Relaxed point defects in ZnCdSSe (I212121)

Each is one defect in a periodic cell, named by the atoms that it adds and removes. Nearby atoms may have rearranged, and its site needn't be the most stable one. Unless it was free, the lattice is the bulk crystal's, which may come from another functional.

Cd in place of one Se atom (Cd13S12Se11Zn12, charge -2), relaxed in r2SCAN:
48
Lattice="8.6963 2.8945 5.6917 8.6963 -2.8945 -5.6917 0 11.5779 0" pbc="T T T"
Zn 8.615 4.256 -4.214
Zn 9.273 9.576 -3.369
S 7.372 2.813 -2.861
S 10.034 0.128 -2.692
S 9.816 5.61 -2.735
S 7.274 8.651 -2.583
Zn 2.886 1.59 -1.754
Zn 14.585 1.463 -1.574
Zn 14.451 7.284 -1.639
Cd 11.8 10.168 -1.583
Cd 5.84 4.345 -1.499
Cd 11.602 4.307 -1.471
Zn 2.96 7.238 -1.506
Zn 8.689 1.506 -1.426
Zn 8.619 7.109 -1.403
Cd 5.614 10.163 -1.307
Cd 1.081 0.965 -0.202
Se 10.195 8.57 -0.188
Se 16.115 2.597 -0.058
Se 4.423 2.711 -0.055
Se 13.122 5.92 -0.067
Se 15.914 8.446 -0.059
Se 7.247 0.172 0.018
Se 13.14 0.197 -0.003
Se 1.44 5.931 -0.038
Se 10.142 2.754 0.082
Se 7.178 5.925 0.13
Se 4.082 8.636 0.169
Cd 1.942 10.302 1.229
Zn 11.711 7.382 1.31
Cd 14.597 4.212 1.359
Cd 2.903 4.275 1.399
Cd 8.723 10.065 1.397
Zn 11.628 1.413 1.494
Zn 5.669 7.318 1.491
Cd 14.618 10.14 1.453
Zn 5.833 1.453 1.576
Cd 8.695 4.322 1.622
S 10.387 6.016 2.579
S 10.391 11.447 2.724
S 4.466 11.509 2.673
S 12.909 2.916 2.774
S 4.499 5.757 2.823
S 7.073 8.682 2.793
S 12.95 8.714 2.813
S 7.159 2.79 2.943
Cd 8.721 7.205 4.127
Cd 9.145 12.937 4.459

Cd in place of one Se atom (Cd13S12Se11Zn12, charge +1, atomic moments summing to 0.5 μB), relaxed in r2SCAN:
48
Lattice="8.6963 2.8945 5.6917 8.6963 -2.8945 -5.6917 0 11.5779 0" pbc="T T T"
Zn 8.681 4.339 -4.195
Zn 8.603 -1.393 -3.804
S 7.388 2.902 -2.853
S 9.993 0.075 -2.756
S 9.927 5.731 -2.781
S 7.336 8.629 -2.744
Zn 3.05 1.538 -1.929
Zn 14.506 1.423 -1.52
Zn 8.672 1.526 -1.465
Cd 5.726 4.277 -1.467
Zn 2.905 7.24 -1.501
Zn 8.652 7.172 -1.461
Zn 14.585 7.266 -1.483
Cd 11.607 10.132 -1.464
Cd 11.632 4.347 -1.438
Cd 5.745 10.119 -1.379
Se 16.066 8.607 -0.053
Se 7.254 0.172 0.005
Se 13.078 0.158 -0.01
Cd 1.45 0.379 -0.02
Se 4.192 2.591 -0.038
Se 16.133 2.56 -0.023
Se 10.148 2.751 0.027
Se 1.451 5.96 0.005
Se 7.132 5.951 0.003
Se 13.139 5.957 0.008
Se 10.144 8.483 -0.046
Se 4.218 8.588 0.082
Cd 14.646 4.272 1.377
Cd 8.64 4.358 1.435
Zn 11.653 7.281 1.444
Zn 5.757 1.403 1.475
Zn 11.598 1.409 1.454
Cd 2.904 4.362 1.479
Zn 5.732 7.269 1.526
Cd 8.697 10.08 1.452
Cd 14.505 10.087 1.451
Cd 2.814 10.163 1.701
S 12.973 2.838 2.727
S 10.3 5.84 2.728
S 7.012 2.899 2.764
S 7.077 8.664 2.849
S 10.36 11.524 2.779
S 4.523 5.78 2.872
S 12.88 8.686 2.853
S 4.547 11.577 2.89
Cd 8.77 13.082 3.985
Cd 8.727 7.252 4.207

Cd in place of one Se atom (Cd13S12Se11Zn12, charge +3, atomic moments summing to 0.5 μB), relaxed in r2SCAN:
48
Lattice="8.6963 2.8945 5.6917 8.6963 -2.8945 -5.6917 0 11.5779 0" pbc="T T T"
Zn 8.713 4.338 -4.167
Zn 8.395 -1.189 -3.796
S 10.006 0.02 -2.813
S 7.442 2.902 -2.826
S 9.959 5.793 -2.828
S 7.381 8.648 -2.826
Zn 3.235 1.63 -1.785
Zn 14.392 1.422 -1.536
Zn 8.715 1.478 -1.489
Cd 5.79 4.308 -1.46
Cd 11.591 4.311 -1.475
Zn 2.906 7.204 -1.511
Zn 8.699 7.234 -1.498
Zn 14.513 7.253 -1.467
Cd 5.821 10.131 -1.399
Cd 11.569 10.118 -1.417
Se 7.294 0.176 0.011
Se 13.043 0.161 0.008
Se 4.309 2.677 0.05
Se 10.169 2.711 0.003
Se 15.998 2.7 -0.045
Se 13.054 5.933 -0.008
Se 1.462 5.991 0.022
Se 7.19 5.999 -0.04
Se 4.327 8.516 -0.018
Se 10.135 8.469 0.011
Se 15.932 8.516 0.066
Cd 8.66 4.362 1.275
Zn 5.811 1.374 1.482
Zn 11.606 1.446 1.485
Cd 2.889 4.378 1.477
Cd 14.526 4.423 1.514
Zn 5.785 7.242 1.508
Zn 11.658 7.275 1.457
Cd 8.71 10.095 1.463
Cd 14.433 10.117 1.503
Cd 3.127 9.895 1.777
S 7.113 2.931 2.845
S 12.956 2.853 2.797
S 4.519 5.794 2.835
S 7.034 8.719 2.828
S 10.38 11.543 2.811
S 10.268 5.756 2.85
S 12.867 8.638 2.873
S 4.529 11.617 2.895
Cd 8.586 12.718 4.029
Cd 8.692 7.414 4.19
Cd 9.179 3.943 4.592

Cd in place of one Se atom (Cd13S12Se11Zn12, charge -1, atomic moments summing to 0.5 μB), loosely relaxed in r2SCAN:
48
Lattice="8.6963 2.8945 5.6917 8.6963 -2.8945 -5.6917 0 11.5779 0" pbc="T T T"
Zn 8.672 4.308 -4.21
Cd 11.002 7.615 -4.111
Zn 9.21 9.586 -3.372
S 7.406 2.853 -2.866
S 9.88 5.682 -2.756
S 10.023 0.089 -2.704
S 7.27 8.631 -2.587
Zn 2.857 1.477 -1.832
Zn 14.587 1.472 -1.569
Zn 14.533 7.266 -1.564
Cd 5.78 4.291 -1.497
Zn 2.934 7.259 -1.488
Cd 11.759 10.185 -1.49
Zn 8.683 1.5 -1.436
Cd 11.618 4.346 -1.447
Zn 8.611 7.098 -1.398
Cd 5.624 10.152 -1.321
Cd 1.08 0.741 -0.202
Se 16.205 2.52 -0.06
Se 4.294 2.652 -0.097
Se 10.193 8.524 -0.136
Se 16.014 8.521 -0.071
Se 7.236 0.166 0.01
Se 13.161 0.205 0.008
Se 1.441 5.926 -0.034
Se 13.176 5.919 -0.014
Se 10.147 2.75 0.057
Se 7.102 5.943 0.085
Se 4.041 8.701 0.176
Cd 14.697 4.189 1.355
Cd 2.91 4.295 1.43
Zn 11.715 7.337 1.372
Cd 8.717 10.068 1.401
Zn 5.741 1.43 1.485
Zn 11.639 1.42 1.477
Cd 8.639 4.334 1.52
Zn 5.632 7.344 1.498
Cd 14.604 10.112 1.454
S 10.35 5.933 2.595
S 12.955 2.9 2.73
S 10.382 11.475 2.726
S 7.038 2.827 2.801
S 4.498 5.778 2.845
S 7.074 8.675 2.797
S 12.931 8.722 2.833
S 4.498 11.524 2.787
Cd 8.72 7.201 4.126
Cd 8.947 13.051 4.156

Zn in place of one S atom (Cd12S11Se12Zn13, charge +4), relaxed in r2SCAN:
48
Lattice="8.6963 2.8945 5.6917 8.6963 -2.8945 -5.6917 0 11.5779 0" pbc="T T T"
Zn 8.597 -1.427 -4.205
Zn 8.591 4.355 -4.119
S 9.875 0.064 -2.926
S 7.396 8.687 -2.867
S 7.283 2.925 -2.847
S 13.114 2.875 -2.765
S 9.845 5.723 -2.715
Zn 8.778 1.655 -1.717
Cd 5.762 10.179 -1.743
Zn 2.805 7.156 -1.574
Zn 2.909 1.428 -1.543
Zn 14.475 1.5 -1.513
Zn 8.609 7.285 -1.489
Cd 11.511 4.297 -1.41
Cd 5.757 4.399 -1.434
Cd 11.191 10.505 -1.181
Zn 14.84 6.858 -1.04
Se 13.082 0.174 -0.02
Se 1.435 0.257 0.022
Se 4.296 2.73 -0.004
Se 10.041 2.67 0.042
Se 15.903 2.776 -0.019
Se 7.231 5.983 0.033
Se 12.958 5.968 -0.002
Se 10.156 8.477 -0.015
Se 15.988 8.605 0.002
Se 1.435 6.05 0.064
Se 4.374 8.571 0.1
Se 7.227 11.636 0.132
Zn 6.134 1.927 1.191
Cd 2.348 9.801 1.21
Zn 6.047 9.87 1.191
Zn 11.632 1.456 1.449
Cd 2.893 4.368 1.476
Cd 8.759 4.447 1.497
Cd 14.44 4.351 1.457
Cd 14.464 10.127 1.491
Zn 5.739 7.003 1.584
Zn 11.646 7.302 1.555
Cd 8.997 10.117 1.625
S 12.826 2.926 2.793
S 10.397 5.82 2.839
S 7.116 3.003 2.871
S 7.069 8.682 2.854
S 12.88 8.731 2.877
S 10.409 11.682 2.931
Cd 8.714 13.122 4.175
Cd 8.922 7.101 4.387

Zn in place of one S atom (Cd12S11Se12Zn13, charge -2), relaxed in r2SCAN:
48
Lattice="8.6963 2.8945 5.6917 8.6963 -2.8945 -5.6917 0 11.5779 0" pbc="T T T"
Zn 8.675 -1.483 -4.235
Zn 8.629 4.334 -4.215
Cd 11.559 7.38 -3.543
S 9.82 0.133 -2.963
S 7.353 2.9 -2.852
S 7.376 8.686 -2.849
S 9.822 5.663 -2.736
Cd 11.543 9.986 -2.138
Zn 14.525 6.895 -1.703
Cd 5.757 4.425 -1.59
Zn 8.625 1.465 -1.49
Zn 14.436 1.451 -1.48
Zn 2.935 7.327 -1.478
Zn 8.671 7.273 -1.464
Zn 2.921 1.366 -1.429
Cd 11.577 4.326 -1.449
Cd 5.808 10.091 -1.35
Se 12.923 0.066 -0.157
Se 4.386 2.814 -0.06
Se 15.906 8.44 -0.063
Se 10.161 8.599 -0.057
Se 10.134 2.695 0.022
Se 15.892 2.718 0.023
Se 1.442 5.991 -0.027
Se 7.194 5.969 -0.026
Se 1.475 0.085 0.059
Se 7.212 0.248 0.051
Se 13.077 5.872 0.057
Se 4.222 8.626 0.15
Cd 14.507 10.174 1.342
Cd 2.884 4.359 1.445
Cd 8.828 4.5 1.425
Zn 11.614 7.321 1.428
Zn 11.632 1.359 1.473
Zn 5.736 7.24 1.47
Cd 8.662 10.128 1.468
Cd 14.454 4.265 1.583
Zn 5.838 1.778 1.69
S 4.483 5.792 2.842
S 10.499 5.792 2.846
S 7.26 8.418 2.802
S 12.861 8.797 2.782
S 10.293 11.581 2.845
S 12.861 2.787 2.902
S 7.26 3.161 2.879
Zn 4.939 11.585 2.852
Cd 8.666 13.038 4.224
Cd 8.826 7.085 4.264

Zn in place of one Se atom (Cd12S12Se11Zn13, charge +2), relaxed in r2SCAN:
48
Lattice="8.6963 2.8945 5.6917 8.6963 -2.8945 -5.6917 0 11.5779 0" pbc="T T T"
Zn 8.683 4.342 -4.191
Zn 8.406 -1.231 -3.804
S 7.412 2.896 -2.857
S 9.996 0.023 -2.827
S 9.945 5.787 -2.828
S 7.37 8.623 -2.82
Zn 3.062 1.493 -1.734
Zn 14.441 1.375 -1.572
Zn 8.698 1.492 -1.501
Cd 5.754 4.295 -1.477
Cd 11.611 4.33 -1.461
Zn 2.879 7.223 -1.529
Zn 8.686 7.218 -1.461
Zn 14.553 7.292 -1.491
Cd 5.793 10.134 -1.432
Cd 11.571 10.115 -1.436
Se 16.037 2.65 -0.076
Se 7.269 0.172 -0.019
Se 13.045 0.161 -0.009
Se 4.264 2.645 -0.005
Se 10.152 2.731 -0.009
Se 7.187 5.949 -0.027
Se 1.452 5.979 0.011
Se 13.078 5.981 -0.015
Se 4.324 8.509 -0.021
Se 10.125 8.495 0.016
Se 16.013 8.583 -0.013
Cd 8.648 4.331 1.391
Cd 14.53 4.373 1.45
Zn 5.801 1.412 1.46
Zn 11.582 1.429 1.463
Cd 2.909 4.37 1.455
Zn 5.793 7.227 1.504
Zn 11.615 7.246 1.486
Cd 8.699 10.141 1.486
Cd 14.447 10.085 1.458
Cd 3.091 9.908 1.745
S 7.068 2.874 2.804
S 12.932 2.851 2.767
S 4.523 5.786 2.844
S 10.277 5.763 2.818
S 7.047 8.703 2.827
S 10.34 11.592 2.839
S 12.856 8.66 2.855
S 4.518 11.61 2.86
Cd 8.721 7.355 4.161
Cd 8.786 13.055 4.182
Zn 9.381 3.95 4.986

Zn in place of one Se atom (Cd12S12Se11Zn13, charge +4), relaxed in r2SCAN:
48
Lattice="8.6963 2.8945 5.6917 8.6963 -2.8945 -5.6917 0 11.5779 0" pbc="T T T"
Zn 8.729 4.343 -4.145
Zn 8.423 -1.217 -3.796
S 10.021 -0.002 -2.825
S 7.467 2.887 -2.818
S 9.97 5.788 -2.802
S 7.415 8.638 -2.812
Zn 3.257 1.645 -1.803
Zn 8.725 1.444 -1.509
Zn 14.289 1.396 -1.459
Cd 5.833 4.297 -1.455
Cd 11.605 4.287 -1.505
Zn 2.917 7.233 -1.473
Zn 8.72 7.231 -1.486
Zn 14.523 7.223 -1.438
Cd 5.876 10.111 -1.37
Cd 11.555 10.124 -1.408
Se 7.353 0.155 0.045
Se 10.257 2.613 -0.04
Se 4.309 2.689 0.034
Se 16.001 2.672 -0.004
Se 13.041 5.904 -0.001
Se 7.203 6.001 -0.038
Se 4.37 8.509 0.008
Se 10.127 8.48 0.029
Se 13.036 0.101 0.078
Se 1.517 6.014 0.082
Se 15.931 8.493 0.092
Cd 8.767 4.332 1.03
Zn 5.674 1.21 1.338
Zn 11.78 7.426 1.359
Cd 2.912 4.359 1.506
Zn 5.821 7.229 1.53
Cd 8.758 10.088 1.533
Zn 11.64 1.429 1.556
Cd 14.507 4.438 1.557
Cd 14.471 10.095 1.559
Cd 3.172 9.85 1.828
S 12.986 2.839 2.846
S 4.555 5.775 2.842
S 7.176 2.984 2.882
S 10.195 5.66 2.943
S 12.876 8.639 2.931
S 7.053 8.708 2.854
S 4.54 11.612 2.938
S 10.379 11.577 2.882
Zn 8.508 4.51 3.903
Cd 8.446 12.653 3.95
Cd 8.686 7.513 4.307

Zn in place of one Se atom (Cd12S12Se11Zn13, charge -2), relaxed in r2SCAN:
48
Lattice="8.6963 2.8945 5.6917 8.6963 -2.8945 -5.6917 0 11.5779 0" pbc="T T T"
Zn 8.595 4.315 -4.233
Zn 9.113 -1.771 -3.665
S 7.365 2.834 -2.888
S 9.815 5.663 -2.755
S 10.027 0.153 -2.693
S 7.298 8.705 -2.647
Zn 2.739 1.567 -1.748
Zn 14.586 1.451 -1.558
Zn 14.43 7.302 -1.637
Cd 11.733 10.169 -1.566
Cd 5.8 4.318 -1.501
Cd 11.589 4.342 -1.482
Zn 2.963 7.243 -1.514
Zn 8.665 1.523 -1.434
Zn 8.601 7.166 -1.432
Cd 5.606 10.171 -1.349
Zn 1.196 0.819 -0.204
Se 10.174 8.564 -0.159
Se 4.345 2.7 -0.067
Se 13.122 5.927 -0.057
Se 15.926 8.505 -0.108
Se 7.213 0.187 0.012
Se 13.111 0.202 -0.013
Se 16.166 2.538 -0.02
Se 1.432 5.958 -0.031
Se 10.128 2.775 0.063
Se 7.143 5.954 0.08
Se 4.094 8.647 0.149
Cd 14.598 4.182 1.341
Zn 11.697 7.366 1.33
Cd 1.965 10.373 1.265
Cd 2.905 4.312 1.418
Cd 8.691 10.087 1.401
Cd 14.609 10.156 1.437
Zn 11.615 1.434 1.49
Zn 5.664 7.329 1.49
Zn 5.769 1.465 1.561
Cd 8.642 4.339 1.578
S 10.327 6.017 2.579
S 4.4 11.511 2.675
S 10.388 11.451 2.714
S 12.872 2.946 2.772
S 4.509 5.777 2.845
S 7.062 8.689 2.81
S 12.948 8.719 2.8
S 7.126 2.799 2.911
Cd 8.703 7.208 4.165
Cd 9.209 13.001 4.436

Zn in place of one Se atom (Cd12S12Se11Zn13, charge -4), relaxed in r2SCAN:
48
Lattice="8.6963 2.8945 5.6917 8.6963 -2.8945 -5.6917 0 11.5779 0" pbc="T T T"
Zn 8.657 -1.458 -4.223
Zn 8.646 4.362 -4.152
S 9.915 5.827 -2.912
S 9.873 0.141 -2.822
S 7.394 2.917 -2.799
S 7.366 8.694 -2.797
Zn 14.358 7.245 -1.669
Cd 11.57 10.168 -1.689
Zn 14.411 1.54 -1.596
Zn 2.956 7.19 -1.571
Cd 11.368 4.356 -1.46
Zn 8.603 7.135 -1.498
Zn 3.12 1.089 -1.396
Zn 8.697 1.533 -1.37
Cd 5.91 4.524 -1.402
Cd 5.76 10.091 -1.435
Zn 1.179 0.589 -0.26
Se 10.095 8.623 -0.172
Se 12.99 0.167 -0.09
Se 4.375 2.847 -0.118
Se 15.812 2.88 -0.077
Se 12.905 6.027 -0.116
Se 7.165 0.211 0.017
Se 1.387 6.003 -0.044
Se 4.364 8.408 0.004
Se 15.79 8.36 -0.021
Se 10.025 2.825 0.228
Se 7.477 5.82 0.192
Cd 2.719 10.464 0.772
Cd 2.834 4.333 1.397
Cd 14.47 4.542 1.373
Zn 5.856 7.116 1.425
Zn 11.56 7.443 1.388
Cd 8.659 10.137 1.421
Cd 14.57 10.222 1.365
Zn 11.59 1.409 1.454
Zn 5.67 1.561 1.498
S 13.062 2.831 2.665
S 4.403 11.537 2.677
Cd 9.343 3.64 2.842
S 4.363 5.863 2.816
S 10.443 6.066 2.754
S 7.021 8.696 2.77
S 12.983 8.746 2.763
S 10.366 11.452 2.755
S 6.841 2.885 2.887
Cd 8.709 7.217 4.093
Cd 9.045 12.813 4.694

Zn in place of one Se atom (Cd12S12Se11Zn13, charge -1, atomic moments summing to 0.5 μB), relaxed in r2SCAN:
48
Lattice="8.6963 2.8945 5.6917 8.6963 -2.8945 -5.6917 0 11.5779 0" pbc="T T T"
Zn 8.648 4.348 -4.229
Cd 10.913 7.695 -4.182
Zn 9.065 -1.819 -3.639
S 7.389 2.872 -2.883
S 9.873 5.739 -2.793
S 10.011 0.1 -2.717
S 7.28 8.679 -2.638
Zn 2.756 1.43 -1.791
Zn 14.588 1.453 -1.559
Zn 14.503 7.289 -1.579
Zn 8.668 1.512 -1.454
Cd 5.74 4.279 -1.497
Cd 11.602 4.388 -1.474
Zn 2.93 7.278 -1.491
Cd 11.704 10.176 -1.491
Zn 8.594 7.146 -1.432
Cd 5.613 10.157 -1.34
Zn 1.117 0.719 -0.226
Se 4.249 2.646 -0.088
Se 10.168 8.521 -0.109
Se 16.014 8.569 -0.112
Se 7.227 0.172 0
Se 13.136 0.201 -0.006
Se 16.262 2.463 -0.037
Se 10.135 2.777 0.028
Se 1.439 5.948 -0.023
Se 13.175 5.924 -0.009
Se 7.078 5.967 0.044
Se 4.033 8.719 0.174
Cd 14.694 4.168 1.354
Cd 2.912 4.321 1.446
Zn 11.692 7.319 1.389
Cd 8.702 10.09 1.421
Zn 5.722 1.429 1.477
Zn 11.618 1.429 1.454
Cd 8.608 4.357 1.483
Zn 5.629 7.354 1.496
Cd 14.592 10.121 1.452
S 10.32 5.916 2.612
S 12.917 2.913 2.73
S 10.368 11.508 2.739
S 7.035 2.835 2.786
S 7.068 8.675 2.814
S 12.914 8.728 2.826
S 4.443 11.532 2.765
S 4.51 5.793 2.864
Cd 8.729 7.208 4.151
Cd 8.991 13.151 4.165

Zn in place of one Se atom (Cd12S12Se11Zn13, charge -3, atomic moments summing to 0.5 μB), relaxed in r2SCAN:
48
Lattice="8.6963 2.8945 5.6917 8.6963 -2.8945 -5.6917 0 11.5779 0" pbc="T T T"
Zn 8.857 -1.469 -4.174
Zn 8.609 4.319 -4.196
S 9.935 0.166 -2.785
S 7.374 2.883 -2.833
S 9.843 5.745 -2.822
S 7.4 8.746 -2.804
Zn 2.877 1.651 -1.714
Zn 14.379 7.278 -1.686
Zn 14.408 1.532 -1.6
Zn 3.013 7.201 -1.566
Cd 11.622 10.188 -1.64
Zn 8.554 7.176 -1.453
Cd 5.713 10.151 -1.482
Zn 8.678 1.544 -1.381
Cd 11.422 4.354 -1.382
Cd 5.936 4.473 -1.396
Zn 1.368 0.52 -0.274
Se 10.139 8.6 -0.168
Se 4.329 2.84 -0.115
Se 15.932 2.754 -0.083
Se 1.416 6.003 -0.064
Se 13.015 6.006 -0.087
Se 15.851 8.438 -0.074
Se 7.167 0.197 0
Se 13.015 0.202 -0.045
Se 4.322 8.509 0.014
Se 9.992 2.827 0.234
Se 7.424 5.839 0.205
Cd 2.407 10.202 1.122
Cd 2.864 4.38 1.43
Cd 14.516 4.379 1.365
Zn 5.816 7.179 1.402
Zn 11.664 7.449 1.372
Cd 8.659 10.112 1.389
Cd 14.605 10.237 1.382
Zn 11.584 1.447 1.466
Zn 5.623 1.468 1.457
S 10.377 6.065 2.631
S 4.326 11.488 2.648
S 12.923 2.938 2.741
S 10.406 11.403 2.707
Cd 9.21 3.539 2.838
S 4.388 5.898 2.839
S 7.029 8.705 2.771
S 13.031 8.733 2.778
S 6.759 2.82 2.877
Cd 8.703 7.238 4.108
Cd 9.195 12.737 4.615
